Relaxed surfaces of NiZnP2 (Cmcm)

Miller indices refer to the conventional cell with roughly a = 3.9 Å, b = 18.6 Å, c = 3.6 Å. A slab's termination, or an adsorbate's site, needn't be the most stable one. Unless it was free, the lattice is the bulk crystal's, which may come from another functional.

A (041) slab (8 Ni, 16 P and 8 Zn atoms), relaxed in r2SCAN:
32
Lattice="3.8201 0 0 1.91 11.9633 0 0 0 24.2339" pbc="T T F"
Ni 3.82 10.289 7.146
P 1.91 11.266 7.445
P 1.91 4.657 7.478
P 3.82 8.204 7.685
Zn 3.82 1.511 7.918
Zn 3.82 5.722 8.272
Ni 1.91 9.177 8.29
P 1.91 2.724 8.357
Ni 3.82 7.981 9.832
Zn 1.91 11.344 9.93
P 1.91 8.959 10.464
P 1.91 2.564 10.599
P 3.82 5.964 10.687
P 1.91 0.381 11.001
Zn 3.82 3.644 11.348
Ni 1.91 6.954 11.372
Ni 3.82 5.734 12.862
Zn 1.91 9.044 12.886
P 1.91 0.343 13.233
P 1.91 6.723 13.547
P 3.82 10.124 13.634
P 3.82 3.729 13.77
Zn 3.82 1.343 14.304
Ni 1.91 4.707 14.402
Ni 3.82 3.51 15.943
P 3.82 9.964 15.877
Zn 1.91 6.966 15.962
Zn 1.91 11.176 16.315
P 1.91 4.483 16.549
P 3.82 1.422 16.789
P 3.82 8.03 16.756
Ni 1.91 2.399 17.088

A (021) slab (8 Ni, 16 P and 8 Zn atoms), relaxed in r2SCAN:
32
Lattice="3.8201 0 0 1.91 10.0739 0 0 0 27.5518" pbc="T T F"
Zn 3.82 5.964 7.742
P 1.91 7.246 7.783
Ni 1.91 2.651 7.903
P 3.82 3.676 7.938
P 1.91 0.847 9.035
Ni 3.82 1.946 9.372
P 1.91 7.541 9.896
Zn 3.82 8.825 10.25
Zn 3.82 4.413 10.283
P 1.91 5.607 11.031
Ni 1.91 1.23 11.172
P 3.82 2.34 11.538
P 3.82 9.565 12.507
Ni 3.82 0.617 12.9
P 1.91 6.198 13.186
Zn 3.82 7.454 13.666
Zn 3.82 3.049 13.886
P 1.91 4.306 14.366
Ni 3.82 9.887 14.651
P 3.82 0.939 15.045
P 3.82 8.164 16.014
Ni 1.91 9.274 16.38
P 1.91 4.897 16.521
Zn 3.82 1.679 17.302
Zn 3.82 6.091 17.268
P 1.91 2.963 17.655
Ni 3.82 8.558 18.18
P 1.91 9.657 18.517
P 3.82 6.827 19.614
Ni 1.91 7.852 19.649
P 1.91 3.258 19.769
Zn 3.82 4.54 19.81

A (001) slab (6 Ni, 12 P and 6 Zn atoms), relaxed in r2SCAN:
24
Lattice="3.8201 0 0 1.91 9.3597 0 0 0 23.2936" pbc="T T F"
P 1.91 3.482 6.882
P 1.91 9.047 7.114
Ni 3.82 4.352 7.184
Zn 3.82 7.843 7.548
P 3.82 5.847 8.722
Zn 1.91 2.081 8.807
Ni 1.91 4.678 8.776
P 3.82 0.717 8.985
Ni 3.82 4.786 10.623
P 1.91 3.604 10.725
P 1.91 8.711 10.749
Zn 3.82 7.36 10.767
P 3.82 0.649 12.545
Zn 1.91 1.999 12.527
P 3.82 5.756 12.569
Ni 1.91 4.574 12.671
P 1.91 8.642 14.308
Ni 3.82 4.682 14.518
Zn 3.82 7.279 14.486
P 1.91 3.513 14.572
Zn 1.91 1.517 15.745
Ni 1.91 5.007 16.109
P 3.82 0.313 16.179
P 3.82 5.877 16.411

A (061) slab (10 Ni, 20 P and 10 Zn atoms), relaxed in r2SCAN with the first 16 atoms held:
40
Lattice="3.8201 0 0 1.91 14.5779 0 0 0 26.2864" pbc="T T F"
P 3.82 11.715 11.1
P 3.82 9.467 11.316
Ni 3.82 2.561 11.774
P 3.82 0.402 12.098
Zn 1.91 12.57 12.121
P 1.91 3.345 12.71
Zn 1.91 5.756 12.688
Ni 1.91 1.187 13.034
P 3.82 8.859 13.492
P 3.82 6.61 13.708
Ni 1.91 14.282 14.166
Zn 1.91 9.714 14.513
P 1.91 12.124 14.49
P 1.91 0.489 15.102
Zn 1.91 2.9 15.08
Ni 3.82 12.909 15.426
Ni 3.82 8.243 7.218
P 3.82 6.142 7.436
P 1.91 9.113 7.703
Ni 1.91 6.915 8.202
Zn 1.91 11.277 8.327
P 3.82 14.477 8.681
P 3.82 12.378 8.938
Ni 3.82 5.44 9.449
Zn 3.82 0.771 9.678
P 3.82 3.257 9.713
Zn 1.91 8.718 10.128
P 1.91 6.236 10.302
Ni 1.91 4.034 10.617
P 3.82 6.156 15.887
P 3.82 3.922 15.964
Ni 1.91 11.451 16.604
P 1.91 9.2 16.921
Zn 1.91 6.873 17.141
Ni 3.82 10.074 17.423
Zn 1.91 0.408 17.494
P 3.82 12.224 17.467
P 3.82 3.379 18.162
Zn 1.91 4.804 18.436
P 3.82 1.284 18.533
